Relaxed structures: P-3m1 Sc2C(01-11) on P63mc CdS(10-10)

4 cells of Sc2C(01-11) on 3 of CdS(10-10), with [2-1-10] along [0001]; the film is strained by +1.8% and −1.8% in the plane and +0.4% along its normal. The learned potential PET-MAD placed the film on the substrate, for up to three pairs of terminations. DFT then relaxed up to 6 Å on each side of the interface, with the rest of the substrate held and the rest of the film rigid, and the same atoms of each slab alone.

The interface (20 C, 36 Cd, 36 S and 40 Sc atoms), relaxed in r2SCAN+rVV10:
132
Lattice="0 6.7608 0 -12.4477 0 0 0 0 46.08" pbc="T T F"
S -10.373 4.019 7.078
S -6.224 4.019 7.078
S -2.075 4.019 7.078
Cd -10.37 6.305 7.83
Cd -6.221 6.305 7.83
Cd -2.071 6.305 7.83
Cd -8.298 3.365 8.319
Cd -4.149 3.365 8.319
Cd 0 3.365 8.319
S -12.446 0.775 8.467
S -8.297 0.775 8.467
S -4.147 0.775 8.467
S -8.298 4.176 10.784
S -4.149 4.176 10.784
S 0 4.176 10.784
Cd -8.298 6.713 10.886
Cd -4.149 6.713 10.886
Cd 0 6.713 10.886
S -10.373 0.842 12.01
S -6.224 0.842 12.01
S -2.075 0.842 12.01
Cd -10.373 3.383 12.01
Cd -6.224 3.383 12.01
Cd -2.075 3.383 12.01
Cd -10.373 0.003 14.406
Cd -6.224 0.003 14.406
Cd -2.075 0.003 14.406
S -10.373 4.223 14.406
S -6.224 4.223 14.406
S -2.075 4.223 14.406
S -8.299 0.842 15.604
S -4.149 0.842 15.604
S 0 0.842 15.604
Cd -8.299 3.383 15.604
Cd -4.149 3.383 15.604
Cd 0 3.383 15.604
Cd -8.299 0.003 17.999
Cd -4.149 0.003 17.999
Cd 0 0.003 17.999
S -8.299 4.223 17.999
S -4.149 4.223 17.999
S 0 4.223 17.999
S -10.373 0.842 19.197
S -6.224 0.842 19.197
S -2.075 0.842 19.197
Cd -10.373 3.383 19.197
Cd -6.224 3.383 19.197
Cd -2.075 3.383 19.197
Cd -10.373 0.003 21.593
Cd -6.224 0.003 21.593
Cd -2.075 0.003 21.593
S -10.373 4.223 21.593
S -6.224 4.223 21.593
S -2.075 4.223 21.593
Cd -4.156 3.211 22.465
S -4.179 0.746 22.724
S -8.283 1.023 22.701
S -12.401 0.762 22.828
Cd -12.445 3.333 22.946
Cd -8.299 3.58 22.935
S -4.196 4.015 24.817
Cd -12.325 6.189 24.973
Cd -4.465 6.494 25.007
S -8.381 5.026 25.167
Cd -8.793 0.825 25.288
S -2.147 0.404 25.596
S -0.022 3.733 25.636
Cd -2.656 2.745 26.214
Cd -9.757 3.191 26.32
Cd -6.122 3.404 26.273
S -5.917 0.241 26.982
S -11.617 0.087 27.376
Sc -7.683 5.303 27.864
Sc -1.499 0.512 27.998
Sc -7.532 1.847 28.235
Sc -1.194 4.055 28.339
C -2.688 2.355 28.547
C -9.078 3.581 28.582
C -2.703 5.593 28.733
C -8.814 0.169 28.781
Sc -4.272 0.479 28.949
Sc -10.448 1.834 28.97
Sc -4.245 3.927 28.952
Sc -10.426 5.334 28.996
Sc -2.428 2.168 30.799
Sc -8.645 3.654 30.787
Sc -8.618 0.257 30.93
Sc -2.436 5.555 30.913
C -3.952 0.467 31.187
C -10.156 1.966 31.202
C -3.947 3.823 31.19
C -10.165 5.364 31.226
Sc -5.458 2.119 31.542
Sc -11.667 3.692 31.517
Sc -11.674 0.321 31.585
Sc -5.456 5.486 31.562
Sc -3.64 0.368 33.472
Sc -9.864 2.058 33.472
Sc -3.64 3.748 33.472
Sc -9.864 5.438 33.472
C -11.382 0.375 33.777
C -5.158 2.065 33.777
C -11.382 3.756 33.777
C -5.158 5.446 33.777
Sc -6.679 0.376 34.083
Sc -0.455 2.066 34.083
Sc -6.679 3.756 34.083
Sc -0.455 5.447 34.083
Sc -11.161 0.375 36.05
Sc -4.937 2.065 36.05
Sc -11.161 3.755 36.05
Sc -4.937 5.445 36.05
C -6.451 0.377 36.324
C -0.227 2.067 36.324
C -6.451 3.758 36.324
C -0.227 5.448 36.324
Sc -1.767 0.375 36.556
Sc -7.991 2.066 36.556
Sc -1.767 3.756 36.556
Sc -7.991 5.446 36.556
Sc -6.338 0.373 38.556
Sc -0.114 2.063 38.556
Sc -6.338 3.753 38.556
Sc -0.114 5.443 38.556
C -1.653 0.374 38.781
C -7.877 2.064 38.781
C -1.653 3.754 38.781
C -7.877 5.444 38.781
Sc -9.251 0.371 39.068
Sc -3.027 2.061 39.068
Sc -9.251 3.752 39.068
Sc -3.027 5.442 39.068

The strained slab of P-3m1 Sc2C(01-11) alone (20 C and 40 Sc atoms), relaxed in r2SCAN+rVV10:
60
Lattice="0 6.7608 0 -12.4477 0 0 0 0 24" pbc="T T F"
Sc -1.198 0.379 6.712
Sc -7.422 2.069 6.712
Sc -1.198 3.76 6.712
Sc -7.421 5.45 6.712
C -8.804 0.38 6.987
C -2.58 2.07 6.987
C -8.804 3.76 6.987
C -2.58 5.451 6.987
Sc -4.143 0.381 7.199
Sc -10.367 2.071 7.199
Sc -4.143 3.762 7.199
Sc -10.367 5.452 7.199
Sc -8.684 0.381 9.201
Sc -2.46 2.071 9.201
Sc -8.684 3.762 9.201
Sc -2.46 5.452 9.201
C -3.972 0.382 9.433
C -10.196 2.072 9.433
C -3.972 3.763 9.433
C -10.196 5.452 9.433
Sc -11.726 0.383 9.731
Sc -5.503 2.074 9.731
Sc -11.726 3.764 9.731
Sc -5.503 5.454 9.731
Sc -3.751 0.381 11.69
Sc -9.975 2.071 11.69
Sc -3.751 3.762 11.69
Sc -9.975 5.452 11.69
C -11.492 0.389 11.994
C -5.269 2.079 11.994
C -11.492 3.769 11.994
C -5.269 5.46 11.994
Sc -6.79 0.39 12.301
Sc -0.566 2.08 12.301
Sc -6.79 3.77 12.301
Sc -0.566 5.46 12.301
Sc -11.271 0.388 14.267
Sc -5.047 2.079 14.267
Sc -11.271 3.769 14.267
Sc -5.047 5.459 14.267
C -6.561 0.391 14.542
C -0.337 2.081 14.542
C -6.561 3.771 14.542
C -0.337 5.462 14.542
Sc -1.878 0.389 14.774
Sc -8.102 2.079 14.774
Sc -1.878 3.77 14.774
Sc -8.102 5.46 14.774
Sc -6.448 0.387 16.774
Sc -0.224 2.077 16.774
Sc -6.448 3.767 16.774
Sc -0.224 5.457 16.774
C -1.764 0.388 16.999
C -7.988 2.078 16.999
C -1.764 3.768 16.999
C -7.988 5.458 16.999
Sc -9.361 0.385 17.286
Sc -3.137 2.075 17.286
Sc -9.361 3.765 17.286
Sc -3.137 5.455 17.286
